Relaxed structures: CdSe/MgSe on InP(001)

Each layer is strained to the substrate's lattice, and an alloy is one quasirandom cell.

A superlattice of the two layers (Cd6Mg6Se12), relaxed in r2SCAN:
24
Lattice="4.1613 0 0 0 4.1613 0 0 0 37.3563" pbc="T T T"
Cd 0 0 0.803
Se 2.081 0 2.42
Cd 2.081 2.08 4.036
Se 0 2.08 5.653
Cd 0 0 7.271
Se 2.081 0 8.888
Cd 2.081 2.08 10.506
Se 0 2.081 12.124
Cd 0 0 13.743
Se 2.081 0 15.362
Cd 2.081 2.081 16.982
Se 0 2.081 18.608
Mg 0 0 20.091
Se 2.081 0 21.589
Mg 2.081 2.081 23.087
Se 0 2.081 24.584
Mg 0 0 26.081
Se 2.08 0 27.577
Mg 2.08 2.081 29.073
Se 0 2.081 30.569
Mg 0 0 32.064
Se 2.08 0 33.558
Mg 2.081 2.081 35.052
Se 0 2.081 36.532
